Relaxed surfaces of AgHg2GaS4 (Pmn21)

Miller indices refer to the conventional cell with roughly a = 8.2 Å, b = 6.9 Å, c = 6.6 Å. A slab's termination, or an adsorbate's site, needn't be the most stable one. Unless it was free, the lattice is the bulk crystal's, which may come from another functional.

A (110) slab (4 Ag, 4 Ga, 8 Hg and 16 S atoms), relaxed in r2SCAN+rVV10 with the first 12 atoms held:
32
Lattice="6.6493 0 0 0 10.6682 0 0 0 23.9617" pbc="T T F"
S 4.064 7.752 10.185
Hg 6.598 7.662 10.32
S 0.74 3.101 10.986
Hg 3.274 2.953 11.054
S 4.15 0.581 11.345
Ag 0.034 0.708 11.495
Ag 3.358 6.871 12.467
S 0.826 6.998 12.616
Hg 6.598 4.626 12.908
S 4.064 4.478 12.975
Hg 3.274 10.585 13.642
S 0.74 10.495 13.777
S 0.781 2.625 7.284
S 3.999 10.278 7.633
Hg 6.08 0.742 7.862
Ag 3.026 1.861 7.879
S 0.627 6.052 8.415
S 4.361 3.829 8.851
Ga 0.028 3.942 8.965
Hg 2.988 5.888 8.962
S 0.989 9.885 9.648
Ga 3.245 9.851 9.735
Ga 6.569 8.396 14.226
S 4.314 8.362 14.314
Hg 6.312 1.691 15
Ga 3.352 3.637 14.997
S 1.036 3.75 15.111
S 3.952 1.527 15.547
Ag 6.351 5.718 16.082
Hg 2.755 6.837 16.1
S 0.674 7.969 16.328
S 4.106 4.954 16.678

A (010) slab (4 Ag, 4 Ga, 8 Hg and 16 S atoms), relaxed in r2SCAN+rVV10:
32
Lattice="6.6493 0 0 0 8.1189 0 0 0 25.8343" pbc="T T F"
S 4.028 1.87 7.025
S 4.028 6.249 7.025
Hg 6.268 2.08 7.865
Hg 6.268 6.039 7.865
S 1.092 0 8.068
Ga 3.387 0 8.134
Ag 3.486 4.059 8.181
S 0.945 4.059 8.655
S 4.17 0 10.316
Ag 0.077 0 10.409
S 4.464 4.059 10.617
Ga 0.095 4.059 10.803
Hg 3.332 2.017 11.617
Hg 3.332 6.102 11.617
S 0.787 2.11 11.742
S 0.787 6.009 11.742
S 4.111 1.949 14.092
S 4.111 6.17 14.092
Hg 0.008 2.042 14.217
Hg 0.008 6.076 14.217
Ga 3.42 0 15.032
S 1.14 0 15.218
Ag 3.401 4.059 15.425
S 0.845 4.059 15.519
S 4.27 0 17.179
Ag 0.162 0 17.653
Ga 0.062 4.059 17.701
S 4.417 4.059 17.766
Hg 2.943 1.98 17.969
Hg 2.943 6.139 17.969
S 0.703 2.19 18.809
S 0.703 5.929 18.809

A (230) slab (12 Ag, 12 Ga, 24 Hg and 48 S atoms), relaxed in r2SCAN+rVV10 with the first 50 atoms held:
96
Lattice="6.6493 0 0 0 28.0147 0 0 0 28.3319" pbc="T T F"
S 4.064 7.704 11.141
Ga 0.019 14.621 11.234
S 4.393 14.612 11.219
S 0.74 16.782 11.174
Hg 6.598 21.658 11.222
Ag 3.358 23.946 11.211
Hg 6.598 7.59 11.257
S 4.064 21.5 11.261
S 0.826 24.043 11.382
S 4.15 10.92 12.939
Ag 0.034 11.017 13.109
Hg 3.274 13.305 13.098
S 0.74 13.463 13.06
S 4.064 18.182 13.147
Ga 3.344 20.342 13.086
S 1.068 20.351 13.102
Hg 3.274 27.374 13.064
Hg 6.598 4.121 13.228
Ag 3.358 6.409 13.217
Ga 0.019 25.099 13.24
S 4.393 25.09 13.225
S 0.74 27.26 13.18
S 4.064 3.964 13.267
Hg 6.598 18.068 13.263
S 0.826 6.506 13.388
S 4.15 21.398 14.944
S 1.068 2.815 15.107
Ga 3.344 2.806 15.092
Hg 3.274 9.837 15.069
Ag 0.034 21.495 15.115
Hg 3.274 23.783 15.104
S 0.74 23.941 15.065
S 4.064 0.645 15.152
Ga 0.019 7.562 15.246
S 4.393 7.553 15.23
S 0.74 9.723 15.185
Hg 6.598 14.599 15.234
Ag 3.358 16.887 15.223
Hg 6.598 0.531 15.268
S 4.064 14.442 15.272
S 0.826 16.984 15.393
S 4.15 3.862 16.95
Ag 0.034 3.959 17.121
Hg 3.274 6.247 17.11
S 0.74 6.404 17.071
S 1.068 13.292 17.113
Ga 3.344 13.284 17.098
Hg 3.274 20.315 17.075
S 4.064 11.123 17.158
S 0.74 20.201 17.191
S 4.074 0.104 7.122
S 0.811 3.246 7.334
Hg 6.025 1.37 7.46
Ag 2.96 2.19 7.797
S 1.135 27.441 8.873
S 4.362 4.037 9.108
S 0.648 6.362 9.105
S 3.993 10.726 9.122
S 4.075 25.012 9.067
Ga 3.381 27.147 9.097
Ga 0.029 4.187 9.252
S 0.782 13.688 9.329
Hg 3.007 6.025 9.613
Hg 6.135 11.68 9.578
Hg 6.362 25.602 9.576
Ag 3.051 12.9 9.832
S 4.191 0.358 10.905
Ag 0.112 0.465 10.959
S 0.999 9.905 11.026
Hg 3.297 2.72 11.13
S 0.736 2.976 11.061
Ga 3.259 9.85 11.08
Hg 3.062 16.596 11.606
Hg 6.387 11.309 16.726
Hg 6.622 25.185 17.202
S 4.323 18 17.306
Ga 6.584 18.055 17.252
S 4.061 24.929 17.271
Ag 3.436 27.439 17.373
S 0.867 27.546 17.427
Ag 6.376 15.004 18.5
Hg 6.332 21.879 18.719
Hg 3.038 2.303 18.756
Hg 2.811 16.224 18.754
S 4.107 14.216 19.003
Ga 3.353 23.717 19.08
Ga 0.057 0.758 19.235
S 0.668 17.178 19.21
S 3.972 21.543 19.227
S 1.038 23.868 19.224
S 0.75 2.893 19.265
S 4.46 0.464 19.459
Ag 6.285 25.715 20.535
Hg 2.7 26.535 20.872
S 4.136 24.659 20.998
S 0.749 27.801 21.21
